Relaxed crystal structures

HfTa2GeC2 (P63/mmc), relaxed in r2SCAN:
{"group": "P6_3/mmc", "cell": {"a": 3.233, "c": 17.952}, "sites": [["Hf", "2a", 0, 0, 0], ["Ta", "4f", "1/3", "2/3", 0.1404], ["Ge", "2b", 0, 0, 0.25], ["C", "4f", "1/3", "2/3", 0.5769]]}
